Relaxed point defects in LaSeS (P21/c)

Each is one defect in a periodic cell, named by the atoms that it adds and removes. Nearby atoms may have rearranged, and its site needn't be the most stable one. Unless it was free, the lattice is the bulk crystal's, which may come from another functional.

One S vacancy (La16S15Se16, charge +2), loosely relaxed in r2SCAN:
47
Lattice="8.3712 0 8.4017 0.0322 8.3786 -8.3972 -0.0322 8.3786 8.3972" pbc="T T T"
La 1.921 9.156 -5.193
S 1.159 7.389 -3.152
S 1.148 11.598 -3.101
La 1.881 5.493 -1.176
Se 4.211 7.633 -0.969
La 1.798 9.592 -1.044
La 1.749 13.708 -1.025
Se 4.049 4.892 0.979
Se 4.208 9.141 1.001
Se 4.177 13.35 0.987
La 6.63 7.207 1.079
S 1.146 7.297 1.065
La 6.398 11.378 1.07
S 1.074 11.485 1.055
S 1.129 15.653 1.067
S 7.257 5.198 3.13
La 1.752 9.337 3.075
S 7.376 9.46 3.078
La 1.778 13.449 3.113
Se 4.08 2.906 3.202
Se 4.212 7.089 3.212
Se 4.156 11.246 3.204
Se 4.215 15.405 3.208
La 1.834 5.241 3.306
Se 4.192 1.381 5.212
Se 4.244 5.567 5.222
S 1.089 7.374 5.25
Se 4.225 9.712 5.167
Se 4.237 13.883 5.174
La 6.622 3.3 5.269
La 6.609 7.501 5.264
S 1.12 11.544 5.251
La 6.622 11.66 5.253
La 1.831 9.421 7.166
S 7.252 9.485 7.326
S 7.341 1.154 7.411
Se 4.129 3.438 7.399
S 7.351 5.207 7.405
Se 4.177 7.55 7.4
Se 4.043 11.752 7.398
S 7.202 13.66 7.351
Se 4.143 9.122 9.358
La 6.615 7.192 9.457
La 6.505 11.387 9.468
S 7.323 5.062 11.395
S 7.199 9.387 11.54
La 6.513 7.514 13.708

One S vacancy (La16S15Se16, charge +2), relaxed in HSE06:
47
Lattice="8.3712 0 8.4017 0.0322 8.3786 -8.3972 -0.0322 8.3786 8.3972" pbc="T T T"
La 1.927 9.126 -5.181
S 1.154 7.386 -3.147
S 1.151 11.607 -3.104
La 1.884 5.507 -1.179
Se 4.215 7.656 -0.96
La 1.799 9.604 -1.048
La 1.747 13.722 -1.027
Se 4.048 4.871 0.971
Se 4.207 9.122 0.993
Se 4.172 13.332 0.976
La 6.631 7.203 1.087
S 1.149 7.293 1.066
La 6.383 11.366 1.071
S 1.082 11.483 1.056
S 1.136 15.653 1.068
S 7.257 5.194 3.129
La 1.756 9.326 3.071
S 7.383 9.46 3.082
La 1.78 13.439 3.112
Se 4.075 2.883 3.215
Se 4.212 7.067 3.225
Se 4.151 11.227 3.216
Se 4.215 15.379 3.219
La 1.841 5.241 3.314
Se 4.192 1.404 5.201
Se 4.248 5.587 5.209
S 1.083 7.376 5.244
Se 4.231 9.731 5.154
S 1.121 11.546 5.244
Se 4.238 13.903 5.167
La 6.621 3.314 5.273
La 6.607 7.511 5.26
La 6.623 11.673 5.251
La 1.834 9.424 7.145
S 7.246 9.486 7.321
S 7.336 1.155 7.408
Se 4.121 3.462 7.409
S 7.348 5.21 7.411
Se 4.181 7.573 7.412
Se 4.035 11.768 7.409
S 7.192 13.666 7.354
Se 4.142 9.101 9.35
La 6.615 7.181 9.465
La 6.508 11.374 9.469
S 7.334 5.048 11.389
S 7.204 9.386 11.543
La 6.507 7.529 13.707

One S vacancy (La16S15Se16, charge +1, atomic moments summing to 0.3 μB), relaxed in HSE06:
47
Lattice="8.3712 0 8.4017 0.0322 8.3786 -8.3972 -0.0322 8.3786 8.3972" pbc="T T T"
La 1.908 9.138 -5.19
S 1.152 7.391 -3.153
S 1.145 11.589 -3.135
La 1.874 5.502 -1.197
La 1.775 9.6 -1.056
Se 4.213 7.656 -0.97
La 1.719 13.703 -1.038
Se 4.03 4.869 0.964
S 1.148 7.293 1.05
Se 4.204 9.124 0.987
S 1.077 11.488 1.045
Se 4.167 13.336 0.966
S 1.132 15.664 1.049
La 6.633 7.211 1.09
La 6.381 11.372 1.073
S 7.245 5.199 3.13
La 1.731 9.34 3.067
S 7.366 9.454 3.074
La 1.76 13.452 3.093
Se 4.075 2.884 3.212
Se 4.209 7.074 3.216
Se 4.148 11.231 3.211
Se 4.207 15.387 3.207
La 1.811 5.264 3.313
Se 4.188 1.397 5.195
Se 4.243 5.59 5.199
S 1.081 7.366 5.24
Se 4.231 9.732 5.153
S 1.123 11.546 5.229
Se 4.232 13.905 5.161
La 6.627 3.303 5.273
La 6.611 7.506 5.259
La 6.623 11.665 5.26
La 1.812 9.411 7.127
S 7.233 9.484 7.328
S 7.326 1.16 7.404
Se 4.119 3.457 7.403
S 7.346 5.203 7.409
Se 4.179 7.574 7.405
Se 4.023 11.762 7.4
S 7.176 13.666 7.352
Se 4.139 9.108 9.345
La 6.62 7.196 9.464
La 6.509 11.388 9.469
S 7.308 5.074 11.401
S 7.192 9.394 11.542
La 6.514 7.516 13.699

Se in place of one S atom (La44S43Se45), relaxed in r2SCAN:
132
Lattice="8.4356 -8.3786 -8.3926 -0.0322 -12.5679 8.3972 -8.3712 -12.5679 -8.4017" pbc="T T T"
S -1.07 -19.953 -13.651
La 1.865 -20.065 -13.648
Se 4.275 -15.399 -11.602
S 1.164 -21.953 -11.529
La -1.759 -21.852 -11.527
La -1.749 -17.661 -11.529
S 1.168 -17.749 -11.524
S -1.092 -28.223 -9.467
S -1.087 -24.042 -9.452
La 1.832 -23.947 -9.465
S -1.084 -19.852 -9.456
La 1.835 -19.755 -9.465
S -1.083 -15.665 -9.456
La 1.837 -15.568 -9.455
La 1.831 -11.379 -9.468
Se -4.185 -17.504 -9.384
Se 4.216 -17.499 -9.375
Se -4.178 -13.328 -9.389
Se 4.216 -13.307 -9.374
Se -4.153 -24.392 -7.421
Se -4.152 -20.204 -7.415
Se 4.249 -20.202 -7.411
Se -4.152 -16.018 -7.418
Se 4.253 -16.012 -7.409
Se -4.151 -11.834 -7.426
Se 4.248 -11.821 -7.409
Se 1.145 -30.408 -7.349
La -1.771 -26.33 -7.33
S 1.153 -26.218 -7.333
La -1.768 -22.133 -7.325
S 1.151 -22.04 -7.338
La -1.771 -17.947 -7.327
S 1.15 -17.851 -7.335
La -1.772 -13.761 -7.328
La 6.628 -13.755 -7.321
S -7.249 -13.672 -7.346
S 1.15 -13.657 -7.336
La 6.64 -9.569 -7.322
S 1.15 -9.476 -7.339
La 1.819 -24.219 -5.266
S -1.103 -24.136 -5.261
La -6.583 -20.042 -5.275
La 1.82 -20.041 -5.268
S -1.099 -19.942 -5.257
La -6.581 -15.855 -5.277
S -1.101 -15.759 -5.258
La 1.816 -15.847 -5.269
S 7.303 -15.756 -5.255
La 1.82 -11.662 -5.266
S -1.103 -11.573 -5.256
S 7.306 -11.568 -5.253
La 1.815 -7.478 -5.269
S -1.1 -7.377 -5.251
La 1.827 -28.377 -5.224
S -1.107 -28.313 -5.246
Se -4.206 -26.488 -5.188
Se -4.202 -22.294 -5.19
Se 4.201 -22.294 -5.177
Se -4.202 -18.106 -5.186
Se 4.199 -18.105 -5.18
Se -4.201 -13.923 -5.185
Se 4.199 -13.916 -5.181
Se -4.204 -9.726 -5.179
Se 4.199 -9.731 -5.177
Se 4.186 -5.54 -5.168
Se -4.17 -27.972 -3.217
Se -4.164 -23.786 -3.226
Se 4.233 -23.78 -3.208
S -7.269 -21.95 -3.155
Se -4.166 -19.594 -3.218
Se 4.233 -19.592 -3.213
S -7.271 -17.751 -3.153
Se -4.171 -15.407 -3.214
Se 4.229 -15.402 -3.217
Se -4.166 -11.217 -3.214
Se 4.232 -11.217 -3.21
Se 4.234 -7.031 -3.207
S 1.135 -26.133 -3.136
La -1.786 -26.041 -3.132
La -1.79 -21.851 -3.13
S 1.13 -21.943 -3.137
S 1.132 -17.756 -3.147
La -1.786 -17.659 -3.128
La 6.618 -17.659 -3.125
S 1.132 -13.568 -3.138
La -1.79 -13.474 -3.127
La 6.615 -13.472 -3.123
S 1.129 -9.376 -3.14
La -1.792 -9.283 -3.129
S 1.135 -5.193 -3.139
La -1.781 -5.091 -3.121
La -6.59 -23.984 -1.124
S -1.12 -24.04 -1.059
S -1.117 -19.851 -1.065
S 7.277 -19.858 -1.06
La 1.801 -19.753 -1.071
La -6.591 -19.737 -1.086
S -1.123 -15.66 -1.056
La 1.794 -15.567 -1.074
S -1.122 -11.474 -1.057
La 1.798 -11.375 -1.076
S -1.118 -7.286 -1.055
La 1.803 -7.193 -1.068
S -1.116 -3.094 -1.058
La 1.803 -3.01 -1.071
Se -4.21 -21.684 -0.985
Se 4.18 -21.697 -0.987
Se -4.217 -17.494 -0.984
Se 4.174 -17.497 -0.985
Se -4.221 -13.313 -0.982
Se 4.177 -13.308 -0.985
Se 4.185 -9.12 -0.982
Se -4.173 -20.198 0.983
Se 4.209 -20.218 0.984
Se -4.183 -16.012 0.985
Se 4.199 -15.998 0.982
La -1.803 -22.139 1.077
La -1.802 -17.951 1.069
La 6.521 -17.96 1.077
S 1.117 -17.852 1.062
La -1.804 -13.754 1.075
S 1.116 -13.66 1.052
La -1.804 -9.568 1.071
S 1.116 -9.472 1.058
S 1.117 -5.285 1.056
La 1.781 -15.85 3.129
S -1.135 -15.759 3.14
La 1.789 -11.663 3.119
S -1.131 -11.566 3.138
Se -4.221 -18.095 3.218
S 1.099 -13.578 5.248
La -1.823 -13.471 5.268

Se in place of one S atom (La16S15Se17), relaxed in HSE06:
48
Lattice="8.3712 0 8.4017 0.0322 8.3786 -8.3972 -0.0322 8.3786 8.3972" pbc="T T T"
La 1.842 9.262 -5.26
S 1.137 7.384 -3.134
S 1.138 11.576 -3.123
La 1.815 5.393 -1.087
La 1.804 9.57 -1.074
La 1.798 13.753 -1.071
Se 4.188 7.627 -0.98
Se 4.229 4.939 0.979
Se 4.212 9.11 0.976
Se 4.202 13.323 0.975
Se 1.124 3.106 1.053
La 6.611 7.187 1.074
S 1.124 7.284 1.064
S 1.119 11.471 1.062
S 1.125 15.648 1.061
S 7.273 5.184 3.133
La 1.788 9.288 3.111
S 7.271 9.367 3.137
La 1.789 13.466 3.125
Se 4.174 2.846 3.223
La 1.8 5.133 3.169
Se 4.184 7.036 3.22
Se 4.165 11.222 3.222
Se 4.171 15.405 3.214
Se 4.206 1.351 5.183
Se 4.209 5.547 5.185
Se 4.207 9.728 5.18
Se 4.201 13.918 5.183
La 6.588 3.289 5.276
S 1.104 7.381 5.255
La 6.588 7.477 5.274
S 1.107 11.563 5.253
La 6.588 11.671 5.273
S 7.251 1.092 7.326
S 7.253 5.291 7.328
La 1.786 9.536 7.279
S 7.256 9.478 7.332
S 7.255 13.669 7.333
Se 4.148 3.444 7.419
Se 4.166 7.623 7.413
Se 4.167 11.827 7.421
Se 4.189 9.117 9.365
La 6.501 2.978 9.476
La 6.576 7.183 9.472
La 6.562 11.372 9.476
S 7.235 5.193 11.54
S 7.236 9.371 11.531
La 6.545 7.474 13.668

One interstitial S atom (La16S17Se16, charge -2), loosely relaxed in r2SCAN:
49
Lattice="8.3712 0 8.4017 0.0322 8.3786 -8.3972 -0.0322 8.3786 8.3972" pbc="T T T"
La 1.831 9.299 -5.278
S 1.141 7.369 -3.166
S 1.118 11.59 -3.143
La 1.846 5.292 -1.084
La 1.674 9.606 -1.1
La 1.825 13.791 -1.078
Se 4.122 7.62 -0.952
S 1.189 11.91 0.938
Se 4.251 4.891 0.978
Se 4.13 9.134 1.015
Se 4.269 13.344 0.983
S 1.14 3.019 1.061
S 1.262 6.767 1.148
La 6.568 7.213 1.07
S 1.123 15.714 1.056
La 1.859 5.002 3.145
S 7.256 5.215 3.133
S 7.253 9.374 3.087
La 1.798 13.534 3.123
Se 4.182 2.822 3.23
Se 4.167 7.06 3.208
La 1.666 9.25 3.167
Se 4.1 11.234 3.172
Se 4.204 15.482 3.187
Se 4.212 5.529 5.195
La 6.581 7.468 5.206
Se 4.149 9.734 5.17
La 6.513 11.702 5.206
Se 4.189 13.917 5.167
Se 4.139 1.331 5.259
La 6.565 3.295 5.313
S 1.082 7.38 5.291
S 1.111 11.56 5.281
S 7.173 9.607 6.855
S 7.278 5.268 7.344
La 1.792 9.527 7.349
S 7.23 13.705 7.339
S 7.237 1.08 7.404
Se 4.161 3.404 7.434
Se 4.211 7.622 7.418
Se 4.188 11.738 7.417
Se 4.284 9.118 9.405
S 8.35 9.262 9.446
La 6.57 2.997 9.476
La 6.695 7.102 9.505
La 6.701 11.421 9.451
S 7.252 5.14 11.522
S 7.124 9.511 11.999
La 6.503 7.486 13.754

One interstitial S atom (La16S17Se16), loosely relaxed in r2SCAN:
49
Lattice="8.3712 0 8.4017 0.0322 8.3786 -8.3972 -0.0322 8.3786 8.3972" pbc="T T T"
La 1.828 9.306 -5.302
S 1.149 7.415 -3.156
S 1.146 11.635 -3.157
La 1.985 9.75 -1.217
La 1.764 5.399 -1.016
La 1.785 13.798 -1.044
Se 4.154 7.603 -0.921
Se 4.243 4.928 1.034
Se 4.186 9.15 1.003
S 1.134 11.561 1.023
Se 4.189 13.27 1.03
S 1.136 3.083 1.088
La 6.596 7.199 1.117
S 1.128 15.681 1.08
S 1.129 7.016 1.347
La 1.76 9.281 3.121
S 7.264 9.378 3.149
Se 4.215 2.908 3.18
La 1.869 5.066 3.208
S 7.275 5.199 3.155
Se 4.127 11.265 3.192
La 1.764 13.494 3.158
Se 4.217 7.052 3.275
Se 4.133 15.43 3.307
Se 4.246 1.391 5.156
Se 4.249 5.542 5.243
Se 4.158 9.759 5.165
La 6.507 11.775 5.206
La 6.63 3.299 5.289
S 1.113 7.406 5.304
La 6.616 7.496 5.348
S 1.118 11.593 5.298
Se 4.161 13.908 5.266
S 7.102 9.85 7.038
La 1.803 9.578 7.337
S 7.268 1.089 7.37
Se 4.192 3.475 7.4
S 7.247 5.214 7.417
Se 4.129 11.847 7.421
S 7.245 13.713 7.358
Se 4.2 7.614 7.452
S 8.192 8.53 8.327
Se 4.241 9.159 9.381
La 6.594 2.958 9.475
La 6.62 11.35 9.488
La 6.411 6.984 9.693
S 7.258 5.134 11.605
S 7.233 9.406 11.657
La 6.55 7.5 13.759

One interstitial S atom (La16S17Se16, charge -1, atomic moments summing to 0.7 μB), loosely relaxed in r2SCAN:
49
Lattice="8.3712 0 8.4017 0.0322 8.3786 -8.3972 -0.0322 8.3786 8.3972" pbc="T T T"
La 1.835 9.296 -5.286
S 1.137 7.399 -3.124
S 1.125 11.588 -3.132
La 1.79 9.643 -1.157
La 1.816 13.795 -1.052
La 1.821 5.328 -1.028
Se 4.14 7.615 -0.957
Se 4.234 4.935 1.006
Se 4.154 9.137 0.996
S 1.179 11.808 0.992
Se 4.235 13.292 0.998
S 1.134 3.03 1.067
La 6.587 7.208 1.077
S 1.129 15.706 1.063
S 1.227 6.842 1.26
La 1.698 9.237 3.066
S 7.256 9.364 3.097
Se 4.201 2.843 3.213
La 1.866 5.006 3.192
S 7.273 5.228 3.166
Se 4.184 7.038 3.224
Se 4.106 11.233 3.181
La 1.796 13.523 3.151
Se 4.188 15.464 3.23
Se 4.192 1.351 5.217
Se 4.232 5.52 5.215
La 6.583 7.465 5.227
Se 4.152 9.719 5.156
La 6.499 11.736 5.216
Se 4.187 13.922 5.209
La 6.604 3.282 5.302
S 1.105 7.385 5.267
S 1.118 11.585 5.288
S 7.19 9.679 6.916
La 1.804 9.547 7.321
S 7.246 13.71 7.338
S 7.258 1.08 7.391
Se 4.168 3.412 7.408
S 7.273 5.27 7.354
Se 4.207 7.612 7.431
Se 4.167 11.786 7.428
S 8.128 9.176 9.107
Se 4.268 9.126 9.394
La 6.574 2.972 9.478
La 6.645 11.458 9.475
La 6.562 6.998 9.573
S 7.248 5.113 11.561
S 7.201 9.482 11.852
La 6.541 7.494 13.743

One interstitial S atom (La16S17Se16), loosely relaxed in HSE06:
49
Lattice="8.3712 0 8.4017 0.0322 8.3786 -8.3972 -0.0322 8.3786 8.3972" pbc="T T T"
La 1.828 9.293 -5.296
S 1.146 7.414 -3.155
S 1.14 11.641 -3.153
La 1.991 9.77 -1.225
La 1.771 5.409 -1.01
La 1.791 13.811 -1.05
Se 4.165 7.63 -0.926
Se 4.247 4.918 1.02
Se 4.188 9.134 0.999
S 1.129 11.557 1.021
Se 4.188 13.26 1.021
S 1.138 3.067 1.091
La 6.599 7.191 1.124
S 1.137 15.681 1.08
S 1.112 7.009 1.353
La 1.767 9.266 3.125
S 7.269 9.374 3.148
Se 4.214 2.879 3.198
La 1.866 5.051 3.201
S 7.279 5.187 3.156
Se 4.123 11.243 3.207
La 1.768 13.483 3.155
Se 4.215 7.033 3.277
Se 4.136 15.41 3.303
Se 4.246 1.397 5.152
Se 4.251 5.555 5.227
Se 4.163 9.772 5.163
La 6.498 11.79 5.209
La 6.626 3.305 5.293
S 1.114 7.411 5.306
La 6.611 7.499 5.33
S 1.114 11.601 5.296
Se 4.159 13.929 5.25
S 7.107 9.849 7.04
La 1.804 9.591 7.33
S 7.259 1.095 7.373
Se 4.199 3.498 7.417
S 7.246 5.218 7.418
Se 4.133 11.863 7.437
S 7.243 13.721 7.357
Se 4.209 7.636 7.451
S 8.186 8.54 8.321
Se 4.234 9.137 9.381
La 6.592 2.951 9.486
La 6.608 11.346 9.497
La 6.411 6.971 9.693
S 7.252 5.13 11.603
S 7.24 9.407 11.657
La 6.552 7.51 13.755

One interstitial S atom (La16S17Se16, charge -2), relaxed in HSE06:
49
Lattice="8.3712 0 8.4017 0.0322 8.3786 -8.3972 -0.0322 8.3786 8.3972" pbc="T T T"
La 1.831 9.283 -5.275
S 1.139 7.372 -3.164
S 1.12 11.601 -3.14
La 1.848 5.303 -1.075
La 1.687 9.629 -1.12
La 1.825 13.804 -1.078
Se 4.121 7.641 -0.944
S 1.183 11.902 0.931
Se 4.249 4.872 0.972
Se 4.128 9.113 1.006
Se 4.262 13.323 0.975
S 1.138 3.004 1.066
La 6.563 7.2 1.071
S 1.127 15.715 1.052
S 1.259 6.764 1.168
La 1.868 4.987 3.147
S 7.271 5.211 3.135
S 7.253 9.362 3.08
La 1.802 13.53 3.119
Se 4.179 2.799 3.243
Se 4.169 7.036 3.221
La 1.67 9.228 3.169
Se 4.087 11.211 3.189
Se 4.203 15.457 3.202
Se 4.143 1.351 5.241
Se 4.218 5.549 5.187
La 6.582 7.489 5.212
Se 4.15 9.754 5.162
La 6.506 11.706 5.204
Se 4.19 13.936 5.159
La 6.563 3.3 5.311
S 1.08 7.39 5.296
S 1.111 11.57 5.276
S 7.191 9.63 6.853
S 7.276 5.272 7.347
La 1.794 9.547 7.34
S 7.225 13.708 7.335
S 7.238 1.084 7.411
Se 4.164 3.431 7.441
Se 4.201 7.643 7.426
Se 4.186 11.763 7.425
Se 4.273 9.093 9.396
S 8.357 9.248 9.433
La 6.698 11.41 9.442
La 6.562 2.978 9.483
La 6.688 7.079 9.511
S 7.252 5.13 11.521
S 7.131 9.518 11.985
La 6.5 7.507 13.761

One interstitial S atom (La16S17Se16, charge -1, atomic moments summing to 0.6 μB), loosely relaxed in HSE06:
49
Lattice="8.3712 0 8.4017 0.0322 8.3786 -8.3972 -0.0322 8.3786 8.3972" pbc="T T T"
La 1.836 9.283 -5.291
S 1.144 7.406 -3.13
S 1.128 11.601 -3.14
La 1.803 9.678 -1.182
La 1.814 13.801 -1.051
La 1.82 5.347 -1.017
Se 4.138 7.641 -0.953
Se 4.235 4.916 0.993
Se 4.146 9.12 0.991
S 1.171 11.789 0.983
Se 4.231 13.278 0.991
S 1.138 3.02 1.074
La 6.581 7.207 1.084
S 1.134 15.697 1.065
S 1.222 6.847 1.286
La 1.696 9.215 3.065
S 7.263 9.355 3.105
La 1.794 13.502 3.147
Se 4.202 2.819 3.224
La 1.881 4.995 3.183
S 7.277 5.217 3.155
Se 4.191 7.017 3.235
Se 4.096 11.206 3.196
Se 4.185 15.436 3.238
Se 4.196 1.365 5.203
Se 4.235 5.537 5.203
La 6.586 7.475 5.234
Se 4.151 9.734 5.154
La 6.488 11.755 5.222
Se 4.183 13.939 5.197
La 6.606 3.291 5.3
S 1.103 7.394 5.274
S 1.121 11.596 5.295
S 7.199 9.71 6.909
La 1.804 9.563 7.32
S 7.235 13.722 7.347
S 7.25 1.087 7.392
Se 4.178 3.441 7.42
S 7.264 5.269 7.366
Se 4.204 7.634 7.435
Se 4.165 11.809 7.435
S 8.148 9.145 9.065
Se 4.255 9.104 9.39
La 6.571 2.951 9.494
La 6.647 11.428 9.466
La 6.554 6.98 9.584
S 7.25 5.107 11.56
S 7.205 9.492 11.842
La 6.539 7.512 13.749

One interstitial Se atom (La16S16Se17, charge -2), loosely relaxed in r2SCAN:
49
Lattice="8.3712 0 8.4017 0.0322 8.3786 -8.3972 -0.0322 8.3786 8.3972" pbc="T T T"
La 1.847 9.276 -5.268
S 1.142 7.359 -3.18
S 1.127 11.611 -3.152
La 1.709 9.627 -1.172
La 1.835 5.295 -1.086
La 1.831 13.798 -1.082
Se 4.119 7.629 -0.953
S 1.173 11.933 0.92
Se 4.228 4.92 0.975
Se 4.114 9.139 1.016
Se 4.25 13.306 0.976
S 1.138 2.998 1.061
La 6.569 7.23 1.064
S 1.137 15.722 1.057
S 1.232 6.726 1.15
La 1.861 4.989 3.139
S 7.267 5.236 3.141
S 7.259 9.358 3.076
La 1.801 13.529 3.113
Se 4.184 2.822 3.219
Se 4.162 7.068 3.209
La 1.707 9.25 3.247
Se 4.104 11.236 3.182
Se 4.199 15.475 3.197
Se 4.149 1.336 5.245
Se 4.213 5.533 5.19
La 6.58 7.478 5.207
Se 4.161 9.742 5.192
La 6.517 11.699 5.201
Se 4.189 13.918 5.173
La 6.568 3.291 5.307
S 1.083 7.371 5.304
S 1.115 11.571 5.283
S 7.21 9.624 6.81
S 7.269 5.246 7.336
S 7.227 13.714 7.333
S 7.24 1.077 7.424
Se 4.161 3.391 7.413
Se 4.214 7.624 7.426
La 1.796 9.531 7.362
Se 4.183 11.755 7.42
Se 4.287 9.124 9.409
Se 8.33 9.248 9.448
La 6.667 11.514 9.439
La 6.57 2.977 9.483
La 6.63 7.006 9.509
S 7.248 5.12 11.535
S 7.149 9.52 12.045
La 6.504 7.496 13.765

One interstitial Se atom (La16S16Se17), loosely relaxed in r2SCAN:
49
Lattice="8.3712 0 8.4017 0.0322 8.3786 -8.3972 -0.0322 8.3786 8.3972" pbc="T T T"
La 1.948 9.166 -5.168
S 1.167 7.288 -3.093
S 1.198 11.498 -3.087
La 2.126 5.355 -1.112
La 1.898 13.659 -1.053
Se 4.286 7.535 -1.004
La 1.828 9.478 -1.034
Se 4.302 4.847 1.032
S 1.193 7.263 1.026
Se 4.252 8.977 1.024
Se 4.28 13.229 0.996
La 6.694 7.064 1.066
S 1.191 11.396 1.1
S 1.188 15.554 1.098
Se 1.241 2.883 1.229
La 6.496 11.108 1.247
La 1.83 13.426 3.147
La 1.832 5.077 3.193
S 7.309 5.113 3.152
Se 4.184 7.068 3.153
La 1.829 9.238 3.152
S 7.383 9.286 3.159
Se 4.255 15.41 3.17
Se 4.267 2.786 3.306
Se 4.191 11.203 3.297
Se 4.183 5.555 5.138
La 6.554 7.577 5.147
Se 4.307 13.885 5.183
Se 4.292 1.26 5.252
S 1.165 7.332 5.292
Se 4.219 9.69 5.251
S 1.169 11.523 5.285
La 6.648 3.231 5.365
La 6.652 11.631 5.36
S 6.708 5.596 6.996
La 1.795 9.452 7.34
S 7.298 0.946 7.398
Se 4.146 7.574 7.423
S 7.295 9.425 7.35
S 7.343 13.584 7.367
Se 4.212 3.286 7.459
Se 4.254 11.644 7.503
S 7.995 4.482 8.153
La 6.66 7.043 9.479
Se 4.244 8.998 9.457
La 6.647 11.276 9.541
S 7.309 9.299 11.56
S 7.294 5.148 11.657
La 6.648 7.405 13.669

One interstitial Se atom (La16S16Se17, charge -1, atomic moments summing to 0.7 μB), loosely relaxed in r2SCAN:
49
Lattice="8.3712 0 8.4017 0.0322 8.3786 -8.3972 -0.0322 8.3786 8.3972" pbc="T T T"
La 1.837 9.292 -5.294
S 1.152 7.388 -3.137
S 1.134 11.598 -3.142
La 1.793 9.649 -1.169
La 1.829 13.791 -1.055
La 1.813 5.327 -1.039
Se 4.136 7.625 -0.967
Se 4.207 4.976 0.998
Se 4.146 9.141 0.995
S 1.171 11.847 0.976
Se 4.228 13.248 0.989
S 1.137 3.022 1.066
La 6.593 7.246 1.071
S 1.137 15.708 1.056
S 1.208 6.808 1.238
La 1.724 9.223 3.114
S 7.255 9.362 3.092
La 1.803 13.524 3.145
Se 4.194 2.843 3.208
La 1.862 5.005 3.177
S 7.273 5.251 3.162
Se 4.18 7.041 3.221
Se 4.108 11.221 3.191
Se 4.187 15.467 3.237
Se 4.19 1.354 5.215
Se 4.228 5.518 5.206
La 6.591 7.458 5.22
Se 4.159 9.711 5.172
La 6.505 11.719 5.219
Se 4.192 13.917 5.209
La 6.615 3.277 5.296
S 1.108 7.367 5.277
S 1.131 11.586 5.288
S 7.245 9.657 6.854
S 7.26 5.246 7.346
La 1.812 9.545 7.334
S 7.243 13.726 7.337
S 7.262 1.071 7.398
Se 4.17 3.387 7.388
Se 4.217 7.617 7.441
Se 4.17 11.796 7.432
Se 8.055 9.206 9.207
Se 4.272 9.138 9.401
La 6.579 2.953 9.478
La 6.622 11.592 9.471
La 6.511 6.916 9.57
S 7.247 5.086 11.568
S 7.228 9.495 11.906
La 6.544 7.496 13.74

One interstitial Se atom (La16S16Se17), loosely relaxed in HSE06:
49
Lattice="8.3712 0 8.4017 0.0322 8.3786 -8.3972 -0.0322 8.3786 8.3972" pbc="T T T"
La 1.96 9.148 -5.177
S 1.186 7.294 -3.091
S 1.212 11.503 -3.092
La 2.138 5.367 -1.105
La 1.891 13.685 -1.055
Se 4.292 7.569 -0.979
La 1.831 9.495 -1.035
Se 4.312 4.837 1.023
S 1.192 7.263 1.025
Se 4.251 8.974 1.018
Se 4.276 13.213 0.99
La 6.697 7.056 1.076
S 1.185 11.401 1.094
S 1.196 15.548 1.103
Se 1.228 2.879 1.233
La 6.501 11.104 1.248
La 1.818 9.239 3.136
La 1.834 13.415 3.143
La 1.83 5.066 3.187
S 7.317 5.096 3.155
Se 4.174 7.039 3.176
S 7.389 9.282 3.165
Se 4.26 15.371 3.197
Se 4.261 2.764 3.305
Se 4.193 11.172 3.288
Se 4.179 5.558 5.136
Se 4.291 1.271 5.24
La 6.555 7.575 5.157
Se 4.225 9.7 5.236
Se 4.309 13.883 5.176
S 1.169 7.336 5.276
S 1.161 11.525 5.282
La 6.635 3.232 5.362
La 6.658 11.648 5.357
S 6.683 5.588 7.002
S 7.292 9.438 7.347
La 1.806 9.464 7.335
S 7.302 0.955 7.404
Se 4.15 7.594 7.443
S 7.335 13.59 7.372
Se 4.208 3.313 7.46
Se 4.266 11.676 7.501
S 7.973 4.487 8.139
Se 4.248 8.989 9.447
La 6.653 7.037 9.482
La 6.644 11.267 9.541
S 7.298 9.284 11.557
S 7.295 5.149 11.656
La 6.646 7.41 13.683

One interstitial Se atom (La16S16Se17, charge -2), relaxed in HSE06:
49
Lattice="8.3712 0 8.4017 0.0322 8.3786 -8.3972 -0.0322 8.3786 8.3972" pbc="T T T"
La 1.836 9.288 -5.292
S 1.146 7.372 -3.178
S 1.125 11.625 -3.151
La 1.719 9.657 -1.186
La 1.838 5.307 -1.074
La 1.831 13.808 -1.073
Se 4.115 7.649 -0.947
S 1.171 11.925 0.911
Se 4.232 4.901 0.972
Se 4.118 9.114 1.009
Se 4.249 13.287 0.974
S 1.131 15.724 1.049
S 1.137 2.991 1.066
La 6.562 7.219 1.068
S 1.231 6.708 1.176
La 1.879 4.979 3.14
S 7.264 5.228 3.135
S 7.255 9.357 3.066
La 1.795 13.526 3.109
Se 4.185 2.803 3.231
Se 4.173 7.04 3.227
La 1.702 9.213 3.244
Se 4.087 11.208 3.199
Se 4.2 15.448 3.209
Se 4.15 1.355 5.225
Se 4.224 5.549 5.189
La 6.587 7.503 5.208
Se 4.157 9.759 5.184
La 6.5 11.712 5.204
Se 4.183 13.937 5.165
La 6.57 3.3 5.306
S 1.079 7.379 5.32
S 1.121 11.571 5.283
S 7.221 9.657 6.801
S 7.268 5.255 7.338
S 7.22 13.721 7.335
S 7.243 1.077 7.427
Se 4.166 3.417 7.426
Se 4.212 7.641 7.433
La 1.802 9.543 7.359
Se 4.181 11.778 7.431
Se 4.282 9.1 9.398
Se 8.34 9.222 9.429
La 6.679 11.493 9.424
La 6.561 2.957 9.484
La 6.631 6.985 9.521
S 7.251 5.101 11.528
S 7.151 9.531 12.034
La 6.501 7.517 13.773
